Relaxed surfaces of LuVO4 (I41/amd)

Miller indices refer to the conventional cell with roughly a = 7.0 Å, c = 6.2 Å. A slab's termination, or an adsorbate's site, needn't be the most stable one. Unless it was free, the lattice is the bulk crystal's, which may come from another functional.

A (110) slab (4 Lu, 16 O and 4 V atoms), relaxed in RPBE:
24
Lattice="5.9723 0 0 -2.6392 5.3575 0 0 0 24.7294" pbc="T T F"
O 0.736 0.135 7.573
O 3.917 2.544 7.573
V -1.979 4.018 8.446
Lu 2.326 1.339 8.718
O 2.552 3.68 9.431
O -0.539 4.356 9.431
O 3.911 0.906 10.188
O 0.741 1.773 10.188
Lu 1.007 4.018 11.035
V -0.66 1.339 11.123
O -0.879 2.756 12.063
O 2.892 5.281 12.063
O 2.107 2.756 12.666
O -0.094 5.281 12.666
V 2.326 1.339 13.606
Lu -1.979 4.018 13.695
O 0.925 0.906 14.541
O 3.727 1.773 14.541
O -0.434 3.68 15.298
O 2.447 4.356 15.298
Lu -0.66 1.339 16.011
V 1.007 4.018 16.283
O 3.722 0.135 17.157
O 0.931 2.544 17.157

A (110) slab with OH added as an adsorbate (1 H, 4 Lu, 17 O and 4 V atoms, net moment 1 μB), relaxed in RPBE with the first 16 atoms held:
26
Lattice="5.9723 0 0 -2.6392 5.3575 0 0 0 24.7294" pbc="T T F"
O 0.736 0.135 6.323
O 3.917 2.544 6.323
V -1.979 4.018 7.196
Lu 2.326 1.339 7.468
O 2.552 3.68 8.181
O -0.539 4.356 8.181
O 3.911 0.906 8.938
O 0.741 1.773 8.938
Lu 1.007 4.018 9.785
V -0.66 1.339 9.873
O -0.879 2.756 10.813
O 2.892 5.281 10.813
O 2.107 2.756 11.416
O -0.094 5.281 11.416
V 2.326 1.339 12.356
Lu -1.979 4.018 12.445
O 0.939 0.904 13.299
O 3.716 1.794 13.309
O -0.367 3.639 13.992
O 2.462 4.386 14.073
Lu 5.254 1.335 14.811
V 1.026 3.983 15.001
O 3.593 0.045 15.9
O 1.1 2.447 15.88
O -1.003 2.594 16.657
H -0.678 2.288 17.523

A (110) slab with OH added as an adsorbate (1 H, 4 Lu, 17 O and 4 V atoms, net moment 1 μB), relaxed in RPBE with the first 16 atoms held:
26
Lattice="5.9723 0 0 -2.6392 5.3575 0 0 0 24.7294" pbc="T T F"
O 0.736 0.135 6.323
O 3.917 2.544 6.323
V -1.979 4.018 7.196
Lu 2.326 1.339 7.468
O 2.552 3.68 8.181
O -0.539 4.356 8.181
O 3.911 0.906 8.938
O 0.741 1.773 8.938
Lu 1.007 4.018 9.785
V -0.66 1.339 9.873
O -0.879 2.756 10.813
O 2.892 5.281 10.813
O 2.107 2.756 11.416
O -0.094 5.281 11.416
V 2.326 1.339 12.356
Lu -1.979 4.018 12.445
O 0.936 0.917 13.293
O 3.726 1.779 13.301
O 2.431 4.391 14.018
O -0.41 3.667 14.054
Lu 5.263 1.375 14.837
V 1.044 3.987 15.025
O 1.099 2.488 15.86
O 3.702 0.036 15.974
O 4.193 2.769 16.323
H 3.295 2.429 16.546

A (110) slab with OH added as an adsorbate (1 H, 4 Lu, 17 O and 4 V atoms, net moment 1 μB), relaxed in RPBE with the first 16 atoms held:
26
Lattice="5.9723 0 0 -2.6392 5.3575 0 0 0 24.7294" pbc="T T F"
O 0.736 0.135 6.323
O 3.917 2.544 6.323
V -1.979 4.018 7.196
Lu 2.326 1.339 7.468
O 2.552 3.68 8.181
O -0.539 4.356 8.181
O 3.911 0.906 8.938
O 0.741 1.773 8.938
Lu 1.007 4.018 9.785
V -0.66 1.339 9.873
O -0.879 2.756 10.813
O 2.892 5.281 10.813
O 2.107 2.756 11.416
O -0.094 5.281 11.416
V 2.326 1.339 12.356
Lu -1.979 4.018 12.445
O 0.869 0.856 13.199
O 3.652 1.802 13.362
O -0.456 3.624 13.995
O 2.088 4.523 14.334
Lu -0.422 1.395 14.87
V 0.519 4.336 15.317
O 1.593 0.085 15.843
O 4.157 0.322 16.148
O 0.579 2.924 16.228
H 1.893 0.667 16.564
